Relaxed structures from a DFT study of these cases:
- (cyclopentadienyl)tris(dimethylamido)hafnium adsorbed on a full inhibitor layer of methanesulfonic acid (bound by MeSO3H → CH3SO3* + ½ H2; 5.7 per nm²) on bare Ru(0001)
- the reaction HfCp(NMe2)3 → C11H22HfN3* + H* (by C-H scission; HfCp(NMe2)3 = (cyclopentadienyl)tris(dimethylamido)hafnium) at a full inhibitor layer of methanesulfonic acid (bound by MeSO3H → CH3SO3* + ½ H2; 5.7 per nm²) on bare Ru(0001)
- the reaction HfCp(NMe2)3 → Hf(C5H5)(NMe2)2* + NMe2* (HfCp(NMe2)3 = (cyclopentadienyl)tris(dimethylamido)hafnium) at a full inhibitor layer of methanesulfonic acid (bound by MeSO3H → CH3SO3* + ½ H2; 5.7 per nm²) on bare Ru(0001)
- the reaction [CH3O3S]* + HfCp(NMe2)3 → NMe2* + [CH3O3S]Hf(C5H5)(NMe2)2* (HfCp(NMe2)3 = (cyclopentadienyl)tris(dimethylamido)hafnium) at a full inhibitor layer of methanesulfonic acid (bound by MeSO3H → CH3SO3* + ½ H2; 5.7 per nm²) on bare Ru(0001)
- (cyclopentadienyl)tris(dimethylamido)hafnium adsorbed on a full inhibitor layer of methanesulfonic acid (bound by MeSO3H → CH3SO3* + ½ H2; 5.7 per nm²), less one molecule per cell, on bare Ru(0001)
- the reaction HfCp(NMe2)3 → C11H22HfN3* + H* (by C-H scission; HfCp(NMe2)3 = (cyclopentadienyl)tris(dimethylamido)hafnium) at a full inhibitor layer of methanesulfonic acid (bound by MeSO3H → CH3SO3* + ½ H2; 5.7 per nm²), less one molecule per cell, on bare Ru(0001)
- the reaction [CH3O3S]* + HfCp(NMe2)3 → NMe2* + [CH3O3S]Hf(C5H5)(NMe2)2* (HfCp(NMe2)3 = (cyclopentadienyl)tris(dimethylamido)hafnium) at a full inhibitor layer of methanesulfonic acid (bound by MeSO3H → CH3SO3* + ½ H2; 5.7 per nm²), less one molecule per cell, on bare Ru(0001)
- the reaction HfCp(NMe2)3 → Hf(C5H5)(NMe2)2* + NMe2* (HfCp(NMe2)3 = (cyclopentadienyl)tris(dimethylamido)hafnium) at a full inhibitor layer of methanesulfonic acid (bound by MeSO3H → CH3SO3* + ½ H2; 5.7 per nm²), less one molecule per cell, on bare Ru(0001)

They can include metastable forms and reference structures, such as a clean host or a free molecule. Learned potentials proposed many of the starting structures, and made any amorphous part.

A slab (C20H50HfN3O27Ru100S9), relaxed in r2SCAN+rVV10 with the first 50 atoms held:
210
Lattice="13.485 0 0 -6.7425 11.6784 0 0 0 32.5" pbc="T T F"
Ru 0 1.557 6
Ru 2.697 1.557 6
Ru 5.394 1.557 6
Ru 8.091 1.557 6
Ru 10.788 1.557 6
Ru -1.349 3.893 6
Ru 1.348 3.893 6
Ru 4.045 3.893 6
Ru 6.742 3.893 6
Ru 9.439 3.893 6
Ru -2.697 6.229 6
Ru 0 6.229 6
Ru 2.697 6.229 6
Ru 5.394 6.229 6
Ru 8.091 6.229 6
Ru -4.046 8.564 6
Ru -1.349 8.564 6
Ru 1.348 8.564 6
Ru 4.045 8.564 6
Ru 6.742 8.564 6
Ru -5.394 10.9 6
Ru -2.697 10.9 6
Ru 0 10.9 6
Ru 2.697 10.9 6
Ru 5.394 10.9 6
Ru 1.348 0.779 8.126
Ru 4.045 0.779 8.126
Ru 6.742 0.779 8.126
Ru 9.439 0.779 8.126
Ru 12.136 0.779 8.126
Ru 0 3.114 8.126
Ru 2.697 3.114 8.126
Ru 5.394 3.114 8.126
Ru 8.091 3.114 8.126
Ru 10.788 3.114 8.126
Ru -1.349 5.45 8.126
Ru 1.348 5.45 8.126
Ru 4.045 5.45 8.126
Ru 6.742 5.45 8.126
Ru 9.439 5.45 8.126
Ru -2.697 7.786 8.126
Ru 0 7.786 8.126
Ru 2.697 7.786 8.126
Ru 5.394 7.786 8.126
Ru 8.091 7.786 8.126
Ru -4.046 10.121 8.126
Ru -1.349 10.121 8.126
Ru 1.348 10.121 8.126
Ru 4.045 10.121 8.126
Ru 6.742 10.121 8.126
Ru 1.354 3.887 10.249
Ru 9.445 3.896 10.243
Ru 5.39 10.901 10.244
Ru 8.093 1.548 10.26
Ru 0.004 1.555 10.257
Ru 2.704 1.553 10.262
Ru 5.396 1.552 10.267
Ru 10.784 1.554 10.259
Ru -1.346 3.896 10.257
Ru 4.045 3.891 10.256
Ru 6.742 3.895 10.252
Ru -2.694 6.232 10.258
Ru -0.003 6.227 10.257
Ru 2.7 6.227 10.255
Ru 5.394 6.228 10.254
Ru 8.093 6.226 10.251
Ru -4.041 8.564 10.256
Ru -1.349 8.579 10.277
Ru 1.348 8.57 10.265
Ru 4.046 8.563 10.251
Ru 6.74 8.562 10.25
Ru -5.391 10.904 10.253
Ru -2.679 10.895 10.279
Ru -0.01 10.891 10.289
Ru 2.689 10.899 10.262
Ru 1.349 0.779 12.29
Ru 4.059 0.772 12.302
Ru 6.746 0.781 12.305
Ru 9.445 0.778 12.301
Ru 12.146 0.773 12.283
Ru 0.004 3.121 12.28
Ru 2.703 3.12 12.29
Ru 5.398 3.122 12.287
Ru 8.108 3.123 12.254
Ru 10.784 3.11 12.278
Ru -1.347 5.445 12.295
Ru 1.353 5.433 12.268
Ru 4.047 5.439 12.285
Ru 9.434 5.446 12.281
Ru 6.754 5.455 12.282
Ru -2.697 7.79 12.289
Ru 0.005 7.781 12.284
Ru 2.704 7.781 12.286
Ru 5.386 7.791 12.281
Ru 8.087 7.783 12.277
Ru -4.049 10.119 12.279
Ru 1.342 10.118 12.312
Ru 4.053 10.113 12.274
Ru 6.73 10.127 12.262
Ru -1.351 10.112 12.39
O 10.882 2.994 14.443
O -0.145 3.103 14.447
O 8.058 3.123 14.366
O 1.364 5.515 14.393
O 9.521 5.511 14.441
O -2.718 7.632 14.427
O 0.151 7.651 14.408
O 8.032 7.95 14.447
O -4.236 10.062 14.403
O 3.97 10.141 14.412
O 6.794 10.078 14.383
O 9.508 0.605 14.524
O 1.476 0.881 14.477
O 3.929 0.855 14.466
O 12.208 0.923 14.467
O 6.807 1.016 14.493
O 2.719 2.998 14.467
O 5.586 3.115 14.489
O -1.512 5.504 14.5
O 4.204 5.464 14.462
O 6.66 5.588 14.466
O 2.586 7.65 14.475
O 5.327 7.652 14.462
O 1.504 10.193 14.508
O -1.391 10.044 14.686
S -1.343 2.345 14.842
S 6.843 2.441 14.844
S 5.395 6.235 14.85
S 1.353 6.925 14.835
S 8.019 9.378 14.821
S 2.711 1.58 14.866
S -2.744 6.227 14.862
S 2.766 10.853 14.874
S -1.479 9.875 16.144
H 0.225 11.465 16.408
H 5.346 0.484 16.553
C 2.731 1.562 16.626
C -1.349 2.382 16.604
C 7.022 2.634 16.593
C 5.39 6.237 16.614
C -2.807 6.299 16.615
C 1.339 6.803 16.587
C 7.911 9.414 16.567
C 2.905 10.755 16.629
H 7.244 3.691 16.736
O -0.689 8.778 16.692
O -2.836 9.886 16.689
H 6.932 9.013 16.819
C -0.758 11.333 16.839
H 2.862 0.525 16.94
H 7.868 2.029 16.911
H 11.194 1.957 16.947
H -1.251 3.421 16.911
H 2.222 6.227 16.859
H 0.43 6.273 16.863
H -3.772 6.729 16.876
H 6.337 6.657 16.948
H 4.555 6.851 16.945
H -1.999 6.956 16.942
H 2.837 9.702 16.896
H -5.485 10.449 16.888
H 3.885 11.15 16.892
H -0.508 1.79 16.954
H 1.795 1.989 16.981
H 3.569 2.177 16.951
H 5.277 5.208 16.951
H -2.728 5.286 17.006
H 1.315 7.802 17.01
H -4.749 8.841 16.97
H 6.115 2.341 17.113
H 2.107 11.32 17.102
H 6 11.254 17.695
H -0.724 11.204 17.92
H 5.209 8.992 18.105
H -3.275 8.643 18.65
H 7.838 7.373 18.701
C 6.08 11.384 18.787
H 0.118 0.446 18.978
H 3.946 0.734 19.047
H 11.863 0.128 19.133
C 5.343 9.165 19.186
H -2.618 10.673 19.203
C -3.799 8.296 19.533
N 6.382 10.134 19.45
C 8.438 7.63 19.561
H 4.367 9.505 19.569
H 5.564 8.205 19.658
C -2.884 11.574 19.752
H 2.079 1.861 19.985
N -4.226 11.493 20.293
H 4.604 0.071 20.544
Hf -5.454 9.892 20.645
C 2.114 1.118 20.797
C 8.091 7.391 20.912
C -3.371 8.458 20.874
H -2.458 8.942 21.188
H 1.126 1.075 21.261
H 7.191 6.91 21.267
H 2.823 1.498 21.548
C -4.352 7.901 21.725
H 5.186 10.383 21.935
N 7.216 10.432 22.437
H -4.325 7.879 22.804
C 5.823 10.522 22.809
H 5.588 11.504 23.247
H -4.349 10.597 23.277
H 5.545 9.765 23.56
C -5.401 10.637 23.576
H -5.57 11.623 24.035
H -5.556 9.881 24.363

A slab (C20H50HfN3O27Ru100S9), relaxed in r2SCAN+rVV10 with the first 50 atoms held:
210
Lattice="13.485 0 0 -6.7425 11.6784 0 0 0 32.5" pbc="T T F"
Ru 0 1.557 6
Ru 2.697 1.557 6
Ru 5.394 1.557 6
Ru 8.091 1.557 6
Ru 10.788 1.557 6
Ru -1.349 3.893 6
Ru 1.348 3.893 6
Ru 4.045 3.893 6
Ru 6.742 3.893 6
Ru 9.439 3.893 6
Ru -2.697 6.229 6
Ru 0 6.229 6
Ru 2.697 6.229 6
Ru 5.394 6.229 6
Ru 8.091 6.229 6
Ru -4.046 8.564 6
Ru -1.349 8.564 6
Ru 1.348 8.564 6
Ru 4.045 8.564 6
Ru 6.742 8.564 6
Ru -5.394 10.9 6
Ru -2.697 10.9 6
Ru 0 10.9 6
Ru 2.697 10.9 6
Ru 5.394 10.9 6
Ru 1.348 0.779 8.126
Ru 4.045 0.779 8.126
Ru 6.742 0.779 8.126
Ru 9.439 0.779 8.126
Ru 12.136 0.779 8.126
Ru 0 3.114 8.126
Ru 2.697 3.114 8.126
Ru 5.394 3.114 8.126
Ru 8.091 3.114 8.126
Ru 10.788 3.114 8.126
Ru -1.349 5.45 8.126
Ru 1.348 5.45 8.126
Ru 4.045 5.45 8.126
Ru 6.742 5.45 8.126
Ru 9.439 5.45 8.126
Ru -2.697 7.786 8.126
Ru 0 7.786 8.126
Ru 2.697 7.786 8.126
Ru 5.394 7.786 8.126
Ru 8.091 7.786 8.126
Ru -4.046 10.121 8.126
Ru -1.349 10.121 8.126
Ru 1.348 10.121 8.126
Ru 4.045 10.121 8.126
Ru 6.742 10.121 8.126
Ru -1.35 8.569 10.248
Ru -2.689 10.899 10.247
Ru -0.003 10.895 10.248
Ru 0.005 1.554 10.263
Ru 2.698 1.555 10.259
Ru 5.394 1.558 10.257
Ru 8.098 1.554 10.259
Ru 10.786 1.555 10.262
Ru -1.347 3.896 10.262
Ru 1.353 3.89 10.256
Ru 4.045 3.892 10.261
Ru 6.744 3.894 10.261
Ru 9.442 3.895 10.254
Ru -2.694 6.229 10.258
Ru -0.003 6.224 10.26
Ru 2.7 6.226 10.262
Ru 5.395 6.229 10.26
Ru 8.093 6.225 10.258
Ru -4.044 8.561 10.254
Ru 1.352 8.564 10.256
Ru 4.047 8.565 10.263
Ru 6.739 8.563 10.26
Ru -5.394 10.906 10.258
Ru 2.698 10.9 10.259
Ru 5.392 10.898 10.256
Ru 1.353 0.777 12.301
Ru 4.062 0.759 12.284
Ru 6.735 0.765 12.281
Ru 9.442 0.777 12.299
Ru 12.146 0.772 12.287
Ru 0.004 3.121 12.286
Ru 2.702 3.118 12.296
Ru 5.398 3.113 12.294
Ru 8.102 3.116 12.283
Ru 10.783 3.11 12.287
Ru -1.346 5.449 12.301
Ru 1.349 5.441 12.286
Ru 4.047 5.439 12.292
Ru 9.436 5.448 12.293
Ru 6.754 5.452 12.291
Ru -2.686 7.803 12.283
Ru -0.004 7.799 12.281
Ru 2.698 7.784 12.294
Ru 5.388 7.791 12.296
Ru 8.093 7.785 12.284
Ru -4.026 10.118 12.277
Ru -1.346 10.12 12.265
Ru 1.33 10.118 12.28
Ru 4.051 10.116 12.299
Ru 6.738 10.125 12.284
O 3.952 0.809 14.423
O 6.742 0.901 14.427
O 12.197 0.915 14.447
O 8.007 3.021 14.419
O 10.888 2.995 14.448
O -0.141 3.09 14.445
O 1.317 5.576 14.429
O -2.676 7.678 14.424
O 0.112 7.73 14.424
O -4.139 10.045 14.416
O 6.878 10.079 14.424
O 1.426 10.193 14.41
O 9.441 0.61 14.498
O 1.504 0.861 14.501
O 2.751 2.963 14.458
O 5.559 3.038 14.488
O -1.497 5.532 14.505
O 4.197 5.466 14.454
O 6.654 5.564 14.456
O 9.544 5.559 14.452
O 5.343 7.64 14.474
O 2.555 7.688 14.487
O 8.086 7.948 14.454
O 3.893 10.156 14.476
S -1.342 2.334 14.843
S -5.38 9.371 14.842
S 2.756 1.547 14.873
S 6.788 2.311 14.859
S 5.398 6.22 14.861
S -2.719 6.272 14.872
S 1.31 6.989 14.86
S 2.659 10.862 14.871
C 2.863 1.536 16.625
C -1.338 2.331 16.6
C 6.882 2.268 16.609
C 5.395 6.189 16.62
C -2.778 6.369 16.625
C 1.223 6.951 16.612
C -5.378 9.419 16.587
C 2.547 10.771 16.621
H -0.491 1.734 16.929
H 7.876 1.897 16.856
H 11.21 1.893 16.936
H 3.702 2.177 16.891
H -1.245 3.36 16.939
H 5.249 5.156 16.929
H 0.438 6.241 16.87
H -3.764 6.755 16.88
H 7.302 8.772 16.927
H 2.684 9.721 16.874
H -5.561 10.451 16.879
H 1.545 11.093 16.917
H 3.057 0.513 16.959
H 6.138 1.569 16.991
H 1.936 1.943 17.026
H 6.757 3.284 16.977
H -2.653 5.366 17.027
H 2.184 6.612 16.994
H 6.352 6.571 16.97
H 4.584 6.822 16.974
H -2.006 7.065 16.965
H 0.936 7.939 16.973
H -4.395 9.124 16.953
H 3.333 11.374 17.073
H 5.123 9.617 17.634
O -2.827 10.311 17.912
O -0.561 11.238 17.901
O -0.887 8.813 17.956
S -1.428 10.128 18.302
H 6.658 11.543 18.451
C 5.077 9.098 18.583
H 9.694 1.662 18.71
H 2.881 8.788 18.88
H 0.559 1.364 19.134
C 3.894 8.647 19.228
H 7.219 8.947 19.2
C 0.462 0.279 19.304
H -5.263 11.535 19.292
C 6.18 8.726 19.391
H 1.427 11.45 19.353
H 11.27 1.795 19.535
C 10.226 1.499 19.664
N 10.14 0.128 20.101
C -1.449 10.168 20.09
C 2.015 11.397 20.28
H 9.766 2.187 20.393
C 4.269 8.009 20.43
H -2.105 9.374 20.444
H -1.821 11.139 20.412
N 13.249 0.011 20.543
C 5.681 8.06 20.532
H -0.437 10.011 20.458
H 1.961 10.367 20.65
Hf 4.86 10.497 20.658
H 8.25 0.352 21.026
H 3.593 7.579 21.154
H 6.28 7.671 21.341
H 0.516 1.71 21.549
H 1.49 0.244 21.748
C 0.457 0.616 21.663
H -0.058 0.398 22.599
H 10.607 0.639 22.654
N 4.513 10.308 22.663
H 5.029 8.321 23.123
C 3.99 11.483 23.347
C 4.646 9.219 23.604
H 3.013 11.275 23.808
H 3.679 8.971 24.07
H 11.408 0.13 24.152
H 5.334 9.48 24.422

A slab (C20H50HfN3O27Ru100S9), relaxed in r2SCAN+rVV10 with the first 50 atoms held:
210
Lattice="13.485 0 0 -6.7425 11.6784 0 0 0 32.5" pbc="T T F"
Ru 0 1.557 6
Ru 2.697 1.557 6
Ru 5.394 1.557 6
Ru 8.091 1.557 6
Ru 10.788 1.557 6
Ru -1.349 3.893 6
Ru 1.348 3.893 6
Ru 4.045 3.893 6
Ru 6.742 3.893 6
Ru 9.439 3.893 6
Ru -2.697 6.229 6
Ru 0 6.229 6
Ru 2.697 6.229 6
Ru 5.394 6.229 6
Ru 8.091 6.229 6
Ru -4.046 8.564 6
Ru -1.349 8.564 6
Ru 1.348 8.564 6
Ru 4.045 8.564 6
Ru 6.742 8.564 6
Ru -5.394 10.9 6
Ru -2.697 10.9 6
Ru 0 10.9 6
Ru 2.697 10.9 6
Ru 5.394 10.9 6
Ru 1.348 0.779 8.126
Ru 4.045 0.779 8.126
Ru 6.742 0.779 8.126
Ru 9.439 0.779 8.126
Ru 12.136 0.779 8.126
Ru 0 3.114 8.126
Ru 2.697 3.114 8.126
Ru 5.394 3.114 8.126
Ru 8.091 3.114 8.126
Ru 10.788 3.114 8.126
Ru -1.349 5.45 8.126
Ru 1.348 5.45 8.126
Ru 4.045 5.45 8.126
Ru 6.742 5.45 8.126
Ru 9.439 5.45 8.126
Ru -2.697 7.786 8.126
Ru 0 7.786 8.126
Ru 2.697 7.786 8.126
Ru 5.394 7.786 8.126
Ru 8.091 7.786 8.126
Ru -4.046 10.121 8.126
Ru -1.349 10.121 8.126
Ru 1.348 10.121 8.126
Ru 4.045 10.121 8.126
Ru 6.742 10.121 8.126
Ru 9.442 3.895 10.247
Ru -2.698 10.907 10.236
Ru 2.707 10.901 10.24
Ru 0.001 1.548 10.265
Ru 2.699 1.552 10.26
Ru 5.394 1.551 10.265
Ru 8.095 1.552 10.253
Ru 10.788 1.552 10.252
Ru -1.345 3.893 10.258
Ru 1.35 3.886 10.251
Ru 4.049 3.89 10.258
Ru 6.743 3.893 10.259
Ru -2.694 6.229 10.256
Ru 0 6.229 10.257
Ru 2.701 6.229 10.262
Ru 5.393 6.232 10.26
Ru 8.092 6.228 10.254
Ru -4.039 8.563 10.261
Ru -1.35 8.569 10.258
Ru 1.355 8.566 10.266
Ru 4.044 8.571 10.276
Ru 6.738 8.564 10.267
Ru -5.397 10.901 10.263
Ru 0.001 10.888 10.255
Ru 5.385 10.889 10.272
Ru 1.352 0.774 12.301
Ru 4.066 0.758 12.309
Ru 6.761 0.754 12.296
Ru 9.432 0.758 12.267
Ru 12.122 0.761 12.295
Ru -0.004 3.112 12.287
Ru 2.706 3.116 12.281
Ru 5.408 3.105 12.297
Ru 8.11 3.11 12.274
Ru 10.775 3.101 12.278
Ru -1.347 5.446 12.292
Ru 1.349 5.431 12.272
Ru 4.051 5.435 12.291
Ru 9.434 5.445 12.281
Ru 6.755 5.453 12.286
Ru -2.684 7.795 12.299
Ru -0.005 7.792 12.314
Ru 2.697 7.786 12.306
Ru 5.385 7.796 12.306
Ru 8.097 7.783 12.285
Ru -4.016 10.118 12.286
Ru -1.327 10.123 12.276
Ru 1.34 10.138 12.289
Ru 4 10.131 12.328
Ru 6.739 10.12 12.299
H -0.02 9.714 13.406
O 2.735 3.001 14.424
O 8.077 3.009 14.413
O 10.831 2.974 14.439
O 1.36 5.483 14.397
O 4.22 5.453 14.447
O 9.527 5.533 14.417
O 6.669 5.564 14.44
O 3.925 0.844 14.534
O 1.479 0.887 14.502
O 6.852 0.889 14.463
O 12.124 0.908 14.463
O 5.621 3.008 14.477
O -0.19 3.065 14.451
O -1.511 5.475 14.461
O -2.662 7.631 14.466
O 2.567 7.633 14.489
O 5.349 7.635 14.476
O 8.109 7.932 14.456
O -4.104 10.031 14.453
O 6.924 10.07 14.457
O 0.136 7.61 14.566
O 3.153 10.312 14.682
S 2.71 1.602 14.881
S 6.861 2.315 14.879
S 12.085 2.332 14.865
S -2.727 6.209 14.869
S 5.416 6.209 14.874
S 1.369 6.874 14.884
S -5.343 9.343 14.867
H -1.072 10.398 15.35
H 0.699 9.877 15.562
C -0.204 10.278 16.002
H 5.545 11.072 15.975
S 3.254 10.728 16.076
O 9.624 0.424 16.339
H 5.129 9.404 16.416
C 2.666 1.748 16.636
C 6.93 2.322 16.62
C 12.079 2.37 16.621
C -2.783 6.187 16.611
C 5.418 6.182 16.62
C 1.432 6.712 16.628
C -5.315 9.351 16.624
C 4.906 10.454 16.597
H -2.109 11.469 16.83
H 7.754 1.668 16.9
H 1.804 2.367 16.878
H -1.282 3.407 16.926
H 2.304 6.105 16.867
H 0.519 6.212 16.947
H -3.699 6.678 16.946
H -4.343 8.977 16.94
H -0.577 1.757 16.972
H 5.985 1.928 16.99
H 11.124 1.966 16.951
H 3.583 2.242 16.953
H 7.09 3.339 16.984
H -2.833 5.155 16.952
H 5.325 5.15 16.952
H 6.367 6.575 16.993
H -1.894 6.693 16.982
H 4.575 6.784 16.956
H 1.519 7.71 17.046
H 7.396 8.689 17.005
O 2.434 9.813 16.976
H -5.472 10.377 16.952
H 2.58 0.759 17.079
N -0.242 10.583 17.236
H 4.947 10.706 17.656
C -1.534 11.106 17.685
H -2.104 10.319 18.183
O 8.059 6.729 18.322
H 5.365 0.234 18.403
H 3.906 8.394 18.354
H -0.878 8.22 18.577
H 9.985 0.957 18.725
H 8.849 2.323 18.674
O 6.98 4.587 18.799
Hf 1.566 10.303 18.923
O 9.412 4.788 18.951
S 8.124 5.461 19.068
H 5.358 9.031 19.136
C 9.18 1.461 19.26
H 1.485 7.152 19.313
C 4.275 8.874 19.263
C -0.25 8.556 19.389
N 8.079 0.535 19.542
N 3.564 10.108 19.521
H 6.733 2.136 19.807
C 0.991 7.996 19.77
H 4.168 8.152 20.092
H 9.585 1.865 20.197
C 7.081 1.236 20.33
C -0.522 9.633 20.261
H -1.405 10.249 20.254
H 6.225 0.6 20.553
H 5.127 11.02 20.613
C 4.078 10.707 20.735
C 7.972 5.926 20.783
H 7.022 6.441 20.92
C 1.473 8.719 20.886
H 8.802 6.581 21.039
H 3.497 11.582 21.023
C 0.545 9.734 21.184
H 7.508 1.577 21.286
H 8.004 5.02 21.386
H 2.399 8.533 21.407
H 4.063 10.001 21.585
H 0.638 10.467 21.971

A slab (C20H50HfN3O27Ru100S9), relaxed in r2SCAN+rVV10 with the first 50 atoms held:
210
Lattice="13.485 0 0 -6.7425 11.6784 0 0 0 32.5" pbc="T T F"
Ru 0 1.557 6
Ru 2.697 1.557 6
Ru 5.394 1.557 6
Ru 8.091 1.557 6
Ru 10.788 1.557 6
Ru -1.349 3.893 6
Ru 1.348 3.893 6
Ru 4.045 3.893 6
Ru 6.742 3.893 6
Ru 9.439 3.893 6
Ru -2.697 6.229 6
Ru 0 6.229 6
Ru 2.697 6.229 6
Ru 5.394 6.229 6
Ru 8.091 6.229 6
Ru -4.046 8.564 6
Ru -1.349 8.564 6
Ru 1.348 8.564 6
Ru 4.045 8.564 6
Ru 6.742 8.564 6
Ru -5.394 10.9 6
Ru -2.697 10.9 6
Ru 0 10.9 6
Ru 2.697 10.9 6
Ru 5.394 10.9 6
Ru 1.348 0.779 8.126
Ru 4.045 0.779 8.126
Ru 6.742 0.779 8.126
Ru 9.439 0.779 8.126
Ru 12.136 0.779 8.126
Ru 0 3.114 8.126
Ru 2.697 3.114 8.126
Ru 5.394 3.114 8.126
Ru 8.091 3.114 8.126
Ru 10.788 3.114 8.126
Ru -1.349 5.45 8.126
Ru 1.348 5.45 8.126
Ru 4.045 5.45 8.126
Ru 6.742 5.45 8.126
Ru 9.439 5.45 8.126
Ru -2.697 7.786 8.126
Ru 0 7.786 8.126
Ru 2.697 7.786 8.126
Ru 5.394 7.786 8.126
Ru 8.091 7.786 8.126
Ru -4.046 10.121 8.126
Ru -1.349 10.121 8.126
Ru 1.348 10.121 8.126
Ru 4.045 10.121 8.126
Ru 6.742 10.121 8.126
Ru 9.444 3.894 10.247
Ru -2.699 10.903 10.243
Ru 2.704 10.9 10.24
Ru 5.387 10.893 10.25
Ru 0.001 1.55 10.265
Ru 8.095 1.547 10.251
Ru 2.698 1.555 10.262
Ru 5.395 1.55 10.266
Ru 10.787 1.554 10.257
Ru -1.346 3.892 10.264
Ru 1.35 3.887 10.257
Ru 4.046 3.889 10.259
Ru 6.741 3.893 10.255
Ru -2.694 6.229 10.259
Ru -0.001 6.227 10.261
Ru 2.699 6.228 10.258
Ru 5.392 6.23 10.257
Ru 8.093 6.227 10.253
Ru -4.04 8.565 10.266
Ru -1.353 8.57 10.258
Ru 1.352 8.569 10.264
Ru 4.045 8.57 10.256
Ru 6.739 8.563 10.261
Ru -5.393 10.902 10.264
Ru 0 10.89 10.257
Ru 9.44 0.74 12.275
Ru 12.113 0.747 12.299
Ru 1.351 0.773 12.304
Ru 4.065 0.758 12.303
Ru 6.764 0.755 12.311
Ru -0.006 3.109 12.294
Ru 2.705 3.118 12.292
Ru 5.406 3.108 12.296
Ru 8.109 3.109 12.261
Ru 10.775 3.097 12.289
Ru -1.347 5.445 12.3
Ru 1.352 5.439 12.28
Ru 4.046 5.44 12.288
Ru 9.434 5.444 12.283
Ru 6.752 5.453 12.283
Ru -2.686 7.798 12.303
Ru -0.005 7.796 12.302
Ru 2.701 7.812 12.301
Ru 5.38 7.802 12.3
Ru 8.091 7.784 12.284
Ru -4.02 10.115 12.303
Ru -1.317 10.118 12.289
Ru 1.348 10.134 12.304
Ru 4.011 10.131 12.275
Ru 6.726 10.121 12.285
H -0.031 10.047 13.497
O 2.743 2.986 14.446
O 8.079 3.043 14.371
O 4.196 5.466 14.432
O 9.529 5.521 14.421
O 1.374 5.566 14.405
O 6.649 5.562 14.433
O 8.055 7.933 14.436
O 6.846 10.071 14.42
O 3.94 0.828 14.488
O 1.49 0.876 14.5
O 6.841 0.931 14.503
O 12.115 0.858 14.471
O 10.834 2.936 14.462
O -0.195 3.027 14.453
O 5.618 3.045 14.479
O -1.508 5.49 14.471
O -2.686 7.633 14.468
O 5.338 7.634 14.479
O 0.138 7.691 14.518
O 2.575 7.726 14.472
O -4.179 10.027 14.496
S 2.73 1.577 14.877
S 12.089 2.28 14.877
S 6.867 2.36 14.87
S -2.734 6.212 14.875
S 5.398 6.209 14.872
S 1.372 6.968 14.87
S 8.052 9.341 14.874
O 2.268 10.808 15.45
H -1.471 10.165 15.549
H 0.353 10.172 15.93
H 4.984 10.675 16.132
H 4.217 9.085 16.229
C -0.667 10.134 16.29
C 2.756 1.646 16.635
C 12.114 2.28 16.63
C 7.012 2.473 16.606
C 5.394 6.148 16.62
C -2.791 6.205 16.62
C 1.433 6.847 16.611
C 7.934 9.319 16.615
C 4.347 10.036 16.747
S 2.767 10.821 16.808
H -0.517 1.677 16.936
H 7.89 1.889 16.89
H 3.662 2.177 16.923
H 7.148 3.524 16.866
H 5.083 5.142 16.901
H 0.561 6.28 16.929
H 2.344 6.304 16.858
H 7.011 8.81 16.888
H 2.765 0.63 17.024
H 11.185 1.831 16.983
H 6.109 2.06 17.048
H 1.876 2.196 16.96
H -1.256 3.31 16.962
H -2.626 5.185 16.961
H 6.401 6.337 17
H 9.704 6.521 16.953
H -2.019 6.883 16.977
H 4.695 6.892 16.996
H 1.444 7.855 17.022
H -4.708 8.782 17.045
H -2.952 10.149 16.984
H -5.576 10.349 16.967
O 9.649 0.454 17.415
N -0.923 10.062 17.536
O 1.919 9.923 17.699
H 4.756 9.903 17.747
C -2.342 10.008 17.88
O 8.016 5.922 18.249
H -2.596 9.049 18.335
H -0.623 7.231 18.539
H -2.573 10.772 18.623
H 7.059 0.777 18.739
H 5.306 1.081 18.785
O 6.767 7.835 19.108
S 7.982 7.031 19.215
H 1.996 7.222 19.247
O -4.267 7.822 19.193
C 6.191 0.868 19.411
C -0.199 7.63 19.446
Hf 0.644 10.036 19.469
H 3.606 9.638 19.645
C 1.173 7.629 19.813
H 4.217 11.295 19.767
H 6.383 1.754 20.033
C 3.555 10.553 20.239
N -0.727 11.344 20.19
N 2.197 11.043 20.353
C -0.929 8.268 20.468
H -1.999 8.421 20.466
H 4.002 0.099 20.648
C 7.931 6.267 20.823
H 9.462 1.341 20.883
H 8.818 5.647 20.94
H 7.03 5.66 20.887
C 1.282 8.257 21.074
C -1.8 11.477 21.139
H 3.981 10.32 21.228
C 8.9 0.477 21.272
H 7.875 0.791 21.462
C -0.012 8.664 21.471
H 7.913 7.052 21.576
H 2.197 8.425 21.621
H -1.986 10.537 21.655
H 5.164 0.569 21.893
H 9.354 0.214 22.242
H -0.247 9.195 22.38
